Relaxed crystal structures

Ir2Te5 (P-1), relaxed in r2SCAN+rVV10:
{"group": "P-1", "cell": {"a": 6.511, "b": 6.457, "c": 16.439, "alpha": 90.68, "beta": 99.46, "gamma": 90.86}, "sites": [["Ir", "1a", 0, 0, 0], ["Ir", "1e", 0.5, 0.5, 0], ["Ir", "2i", 0.0734, 0.499, 0.1987], ["Ir", "2i", 0.1427, -0.004, 0.3999], ["Ir", "2i", 0.6339, 0.4942, 0.4004], ["Te", "2i", 0.652, 0.8762, 0.0511], ["Te", "2i", 0.1534, 0.6327, 0.0525], ["Te", "2i", 0.6794, 0.3691, 0.1465], ["Te", "2i", 0.184, 0.1307, 0.1499], ["Te", "2i", 0.4679, 0.627, 0.2504], ["Te", "2i", 0.9611, 0.865, 0.2472], ["Te", "2i", 0.478, 0.1262, 0.3452], ["Te", "2i", 0.9758, 0.356, 0.3432], ["Te", "2i", 0.7881, 0.8701, 0.4453], ["Te", "2i", 0.2865, 0.6269, 0.4456]]}

Ir2Te5 (P-1), relaxed in r2SCAN:
{"group": "P-1", "cell": {"a": 6.552, "b": 6.495, "c": 16.531, "alpha": 90.68, "beta": 99.5, "gamma": 90.88}, "sites": [["Ir", "1a", 0, 0, 0], ["Ir", "1e", 0.5, 0.5, 0], ["Ir", "2i", 0.0733, 0.4994, 0.1987], ["Ir", "2i", 0.1433, -0.004, 0.4005], ["Ir", "2i", 0.6331, 0.494, 0.4007], ["Te", "2i", 0.6516, 0.8755, 0.0496], ["Te", "2i", 0.1533, 0.6327, 0.0525], ["Te", "2i", 0.68, 0.3731, 0.1466], ["Te", "2i", 0.18, 0.131, 0.1499], ["Te", "2i", 0.4673, 0.6236, 0.2506], ["Te", "2i", 0.9646, 0.8648, 0.2479], ["Te", "2i", 0.4785, 0.1266, 0.3471], ["Te", "2i", 0.9751, 0.3557, 0.3433], ["Te", "2i", 0.7891, 0.8695, 0.4452], ["Te", "2i", 0.2867, 0.6265, 0.4457]]}

Ir2Te5 (Pbcn), relaxed in r2SCAN+rVV10:
{"group": "Pbcn", "cell": {"a": 16.166, "b": 6.454, "c": 6.458}, "sites": [["Ir", "8d", 0.1528, 0.7494, 0.2773], ["Te", "8d", 0.0951, 0.6044, 0.6317], ["Te", "8d", 0.1989, 0.8711, 0.8991], ["Te", "4c", 0, 0.9324, 0.25]]}

Ir2Te5 (Pnnm), relaxed in r2SCAN+rVV10:
{"group": "Pnnm", "cell": {"a": 5.394, "b": 6.43, "c": 20.033}, "sites": [["Ir", "4e", 0, 0, 0.1983], ["Ir", "4e", 0, 0, 0.3991], ["Te", "4g", 0.2246, 0.3496, 0], ["Te", "8h", 0.2213, 0.3671, 0.1999], ["Te", "8h", 0.2213, 0.3687, 0.4049]]}

Ru2Te5 (Pbcn), relaxed in r2SCAN+rVV10:
{"group": "Pbcn", "cell": {"a": 15.708, "b": 6.505, "c": 6.461}, "sites": [["Ru", "8d", 0.1498, 0.7513, 0.2623], ["Te", "8d", 0.0979, 0.601, 0.6181], ["Te", "8d", 0.1974, 0.8702, 0.8859], ["Te", "4c", 0, 0.9246, 0.25]]}

Ir2Te5 (P1), relaxed in r2SCAN+rVV10:
{"group": "P1", "cell": {"a": 6.482, "b": 6.466, "c": 16.305, "alpha": 91, "beta": 97.27, "gamma": 89.28}, "sites": [["Ir", "1a", 0.5, 0.5, 0], ["Ir", "1a", 0.0697, 0.4978, 0.2002], ["Ir", "1a", 0.5691, 0.0001, 0.1989], ["Ir", "1a", 0.6347, 0.4964, 0.3966], ["Ir", "1a", 0.8633, 0.0027, 0.5989], ["Ir", "1a", 0.366, 0.4945, 0.604], ["Ir", "1a", 0.9177, 0.5079, 0.7971], ["Ir", "1a", 0.4321, 0.008, 0.7972], ["Te", "1a", 0.6446, 0.8697, 0.0487], ["Te", "1a", 0.1431, 0.6286, 0.0532], ["Te", "1a", 0.6857, 0.366, 0.1463], ["Te", "1a", 0.1837, 0.1245, 0.1463], ["Te", "1a", 0.4559, 0.6317, 0.2498], ["Te", "1a", 0.9578, 0.877, 0.2491], ["Te", "1a", 0.4897, 0.1264, 0.3489], ["Te", "1a", 0.9957, 0.3679, 0.3494], ["Te", "1a", 0.795, 0.864, 0.4416], ["Te", "1a", 0.284, 0.6346, 0.4502], ["Te", "1a", 0.3489, 0.1356, 0.9487], ["Te", "1a", 0.8539, 0.3749, 0.946], ["Te", "1a", 0.3014, 0.6496, 0.8574], ["Te", "1a", 0.8076, 0.8772, 0.8545], ["Te", "1a", 0.5331, 0.3796, 0.7523], ["Te", "1a", 0.0363, 0.1313, 0.7494], ["Te", "1a", 0.5105, 0.8756, 0.6492], ["Te", "1a", 0.0175, 0.6385, 0.6539], ["Te", "1a", 0.2142, 0.1346, 0.5469], ["Te", "1a", 0.714, 0.3694, 0.5506]]}

Rh2Te5 (P-1), relaxed in r2SCAN+rVV10:
{"group": "P-1", "cell": {"a": 6.516, "b": 6.46, "c": 16.423, "alpha": 90.71, "beta": 99.44, "gamma": 90.83}, "sites": [["Rh", "1a", 0, 0, 0], ["Rh", "1e", 0.5, 0.5, 0], ["Rh", "2i", 0.0717, 0.4986, 0.1993], ["Rh", "2i", 0.1401, -0.0013, 0.3994], ["Rh", "2i", 0.6343, 0.4936, 0.4003], ["Te", "2i", 0.6507, 0.8762, 0.05], ["Te", "2i", 0.1522, 0.6316, 0.0524], ["Te", "2i", 0.6783, 0.3716, 0.147], ["Te", "2i", 0.1806, 0.1295, 0.1502], ["Te", "2i", 0.467, 0.6238, 0.2499], ["Te", "2i", 0.9615, 0.8676, 0.2466], ["Te", "2i", 0.4811, 0.1249, 0.3477], ["Te", "2i", 0.9816, 0.3619, 0.3456], ["Te", "2i", 0.7867, 0.8693, 0.445], ["Te", "2i", 0.2865, 0.63, 0.4458]]}
